Relaxed surfaces of LiRhDy2 (Fm-3m)

Miller indices refer to the conventional cell with roughly a = 6.9 Å. A slab's termination, or an adsorbate's site, needn't be the most stable one. Unless it was free, the lattice is the bulk crystal's, which may come from another functional.

A (100) slab (20 Dy, 10 Li and 10 Rh atoms), relaxed in PBEsol:
40
Lattice="6.8684 0 0 0 6.8684 0 0 0 32.511" pbc="T T F"
Li 4.559 1.853 8.059
Li 5.762 5.288 8.062
Dy 1.138 1.007 8.216
Dy 2.314 4.441 8.217
Rh 0.212 3.251 9.524
Rh 3.238 6.686 9.526
Dy 5.581 1.285 10.849
Dy 4.736 4.721 10.852
Dy 2.185 2.091 11.063
Dy 1.264 5.524 11.064
Li 6.811 3.346 12.676
Li 3.502 6.779 12.675
Rh 6.841 0.033 13.009
Rh 3.464 3.473 13.01
Dy 5.18 1.671 14.526
Dy 5.125 5.104 14.528
Dy 1.753 1.741 14.554
Dy 1.684 5.177 14.555
Rh 0 3.426 16.259
Li 3.451 3.426 16.259
Rh 3.434 6.863 16.26
Li 6.851 6.863 16.26
Dy 1.681 1.679 17.966
Dy 5.121 1.749 17.993
Dy 1.749 5.112 17.965
Dy 5.177 5.184 17.99
Rh 3.463 3.388 19.51
Rh 6.837 6.815 19.509
Li 3.49 0.071 19.843
Li 6.798 3.507 19.844
Dy 1.246 1.324 21.458
Dy 2.168 4.759 21.456
Dy 4.718 2.132 21.67
Dy 5.564 5.565 21.667
Rh 3.221 0.164 22.995
Rh 0.192 3.597 22.994
Dy 2.291 2.405 24.305
Dy 1.121 5.839 24.304
Li 5.735 1.548 24.456
Li 4.545 4.979 24.453

A (100) slab (10 Dy, 5 Li and 5 Rh atoms), relaxed in PBEsol with the first 8 atoms held:
20
Lattice="4.8567 0 0 0 4.8567 0 0 0 30.7939" pbc="T T F"
Li 0 0 12.821
Rh 2.428 2.428 12.821
Dy 2.428 0 14.538
Dy 0 2.428 14.538
Rh 0 0 16.255
Li 2.428 2.428 16.255
Dy 2.428 0 17.973
Dy 0 2.428 17.973
Dy 2.428 0 7.724
Dy 0 2.428 7.724
Rh 0 0 9.298
Li 2.428 2.428 9.367
Dy 2.428 0 11.093
Dy 0 2.428 11.093
Rh 2.428 2.428 19.6
Li 0 0 19.801
Dy 2.428 0 21.403
Dy 0 2.428 21.403
Rh 0 0 22.62
Li 2.428 2.428 23.739

A (111) slab (16 Dy, 8 Li and 8 Rh atoms), relaxed in PBEsol:
32
Lattice="4.8567 0 0 0 8.412 0 0 0 31.2019" pbc="T T F"
Li 0 0.139 7.419
Dy 0 3.054 8.632
Dy 2.428 6.731 8.627
Rh 2.428 1.432 9.702
Rh 0 5.606 9.833
Dy 0 0.034 10.477
Dy 2.428 4.163 10.712
Li 0 2.779 11.605
Li 2.428 7.011 11.578
Dy 2.428 1.359 12.588
Dy 0 5.643 12.659
Rh 0 0.009 13.625
Rh 2.428 4.194 13.651
Dy 0 2.8 14.59
Dy 2.428 7.014 14.613
Li 2.428 1.417 15.57
Li 0 5.593 15.632
Dy 2.428 4.21 16.612
Dy 0 8.408 16.589
Rh 0 2.816 17.551
Rh 2.428 7.001 17.577
Dy 2.428 1.367 18.543
Dy 0 5.651 18.614
Li 0 -0.001 19.624
Li 2.428 4.231 19.597
Dy 0 2.847 20.49
Dy 2.428 6.976 20.725
Rh 2.428 1.404 21.369
Rh 0 5.578 21.499
Dy 0 0.279 22.575
Dy 2.428 3.956 22.57
Li 2.428 6.871 23.782

A (311) slab (28 Dy, 14 Li and 14 Rh atoms), relaxed in PBEsol:
56
Lattice="8.412 0 0 2.804 9.2998 0 0 0 29.8363" pbc="T T F"
Li 3.275 2.239 6.803
Li 5.323 4.257 7.613
Dy 8.45 5.482 8.201
Rh 2.471 4.35 8.252
Dy 6.304 0.663 8.366
Dy 1.107 2.247 9.156
Dy 3.017 6.768 9.266
Rh 6.959 2.969 9.856
Rh 8.604 7.729 9.971
Dy 5.927 8.746 9.98
Dy 4.124 3.495 10.189
Li 8.386 0.017 10.64
Li 1.435 4.737 10.691
Dy 6.818 5.557 11.114
Dy 5.684 0.861 11.525
Rh 2.766 1.657 11.82
Rh 4.177 6.333 11.862
Dy 8.409 2.623 12.33
Dy 9.849 7.138 12.368
Li 5.561 3.483 12.828
Li 6.992 7.985 12.754
Dy 4.227 8.904 13.23
Dy 2.783 4.2 13.386
Rh 8.381 5.083 13.895
Rh 7.044 0.425 13.957
Dy 4.196 1.236 14.449
Dy 5.601 5.959 14.387
Li 1.402 2.114 14.918
Li 2.804 6.764 14.918
Dy 7.02 2.991 15.387
Dy 8.419 7.568 15.449
Rh 4.172 3.802 15.88
Rh 5.639 8.444 15.941
Dy 0.021 0.027 16.45
Dy 9.793 4.623 16.606
Li 5.655 0.744 17.008
Li 7.028 5.542 17.082
Dy 2.807 1.604 17.506
Dy 4.171 6.389 17.469
Rh 8.45 2.57 18.016
Rh 9.843 7.194 17.974
Dy 5.532 3.367 18.311
Dy 7.202 7.97 18.723
Li 4.173 8.791 19.145
Li 2.83 4.21 19.196
Dy 7.092 0.732 19.647
Dy 8.093 4.781 19.856
Rh 5.416 5.798 19.865
Rh 4.257 1.259 19.98
Dy 2.591 6.759 20.57
Dy 1.697 1.98 20.68
Dy 4.912 3.564 21.471
Dy 5.57 8.045 21.636
Rh 3.137 9.177 21.584
Li 8.697 9.27 22.224
Li 7.941 1.988 23.033

A (310) slab (20 Dy, 10 Li and 10 Rh atoms), relaxed in PBEsol:
40
Lattice="6.8684 0 0 0 10.8599 0 0 0 25.1139" pbc="T T F"
Li 3.434 2.984 6.931
Li 0 3.176 6.979
Dy 1.666 6.135 7.825
Dy 5.202 6.135 7.825
Rh 0 0.828 8.216
Dy 1.694 9.699 8.746
Dy 5.175 9.699 8.746
Rh 3.434 4.511 9.043
Dy 1.719 2.229 9.729
Dy 5.149 2.229 9.729
Li 3.434 7.528 9.781
Rh 0 7.554 9.805
Li 0 0.081 10.788
Rh 3.434 10.826 10.887
Dy 1.659 5.445 11.018
Dy 5.209 5.445 11.018
Li 3.434 3.194 11.885
Rh 0 3.197 12.037
Dy 1.714 8.702 12.028
Dy 5.155 8.702 12.028
Dy 1.72 1.072 13.086
Dy 5.148 1.072 13.086
Rh 3.434 6.577 13.076
Li 0 6.58 13.228
Dy 1.775 4.329 14.095
Dy 5.093 4.329 14.095
Rh 0 9.808 14.227
Li 3.434 9.693 14.326
Li 0 2.246 15.332
Rh 3.434 2.22 15.309
Dy 1.715 7.544 15.385
Dy 5.154 7.544 15.385
Rh 0 5.263 16.071
Dy 1.741 0.075 16.368
Dy 5.128 0.075 16.368
Rh 3.434 8.946 16.898
Dy 1.768 3.639 17.289
Dy 5.101 3.639 17.289
Li 3.434 6.598 18.135
Li 0 6.79 18.183
